Relaxed point defects in SbZr15N17O7 (P1)

Each is one defect in a periodic cell, named by the atoms that it adds and removes. Nearby atoms may have rearranged, and its site needn't be the most stable one. Unless it was free, the lattice is the bulk crystal's, which may come from another functional.

One N vacancy (N33O14Sb2Zr30, net moment 1 μB), relaxed in r2SCAN:
79
Lattice="5.8593 8.2805 -0.0026 5.8671 -4.1476 7.1613 17.6032 -12.4408 7.1609" pbc="T T T"
O 5.206 1.327 1.668
N 3.967 -1.211 1.843
Zr 6.055 -0.799 1.804
O 7.753 5.198 1.907
N 8.021 2.152 3.239
N 8.323 -4.132 3.311
Zr 11.914 3.988 3.274
N 10.715 -0.096 3.5
Zr 2.993 -2.072 3.596
Zr 11.75 -2.006 3.633
Zr 5.958 2.095 3.609
N 9.832 4.278 3.677
N 6.375 -0.063 3.795
Zr 8.629 0.193 3.804
O 12.523 1.971 3.912
Zr 11.528 -5.041 5.131
O 6.461 -3.185 5.095
O 15.241 -3.155 5.075
Zr 8.596 3.209 5.089
N 12.746 -0.994 5.224
Zr 8.672 -3.449 5.316
N 10.689 -2.928 5.287
Zr 14.419 -7.602 5.404
O 8.336 -1.262 5.414
O 17.098 -1.265 5.445
Zr 11.476 0.769 5.369
N 12.396 -6.946 5.536
N 9.456 -5.486 5.493
Zr 6.098 -1.135 5.469
Zr 14.836 -1.123 5.597
N 9.42 1.321 5.56
Zr 20.502 -2.256 6.801
O 12.301 2.246 6.795
O 15.445 -6.458 6.855
Zr 11.91 -2.14 6.866
O 12.273 -4.36 6.985
O 21.111 -4.359 6.991
N 18.282 -8.148 7.086
N 15.395 0.299 7.066
N 13.843 -8.665 7.246
Zr 20.537 -8.296 7.191
Zr 11.716 -8.247 7.192
N 10.977 -0.3 7.25
Sb 14.707 -4.075 7.296
Sb 17.76 -12.316 7.431
Zr 8.671 -6.065 7.409
Zr 17.462 -6.144 7.388
N 16.746 -3.966 7.378
N 8.067 -3.919 7.391
N 14.031 -2.167 7.458
Zr 14.419 -7.181 8.723
N 19.941 -9.634 8.84
Zr 23.19 -7.157 8.753
O 19.843 -2.847 8.808
N 16.965 -1.342 8.788
N 12.239 -7.032 8.879
N 21.02 -7.047 8.871
Zr 14.931 -0.783 8.939
N 18.609 -5.343 8.995
N 14.188 -5.009 9.032
Zr 20.703 -4.945 8.996
Zr 17.942 -8.976 9.113
N 23.003 -5.028 9.103
Zr 20.733 -11.596 9.223
O 16.583 -7.248 9.158
Zr 17.742 -3.318 9.176
N 16.836 -10.292 10.264
Zr 20.754 -8.448 10.455
N 22.979 -8.284 10.482
N 19.566 -12.582 10.681
Zr 14.755 -10.355 10.747
N 18.659 -8.127 10.855
Zr 17.416 -12.273 10.988
N 21.049 -4.195 10.957
O 21.339 -10.473 11.129
N 25.279 -7.082 12.42
N 21.598 -13.636 12.501
Zr 23.266 -7.615 12.502
N 24.094 -9.633 12.684
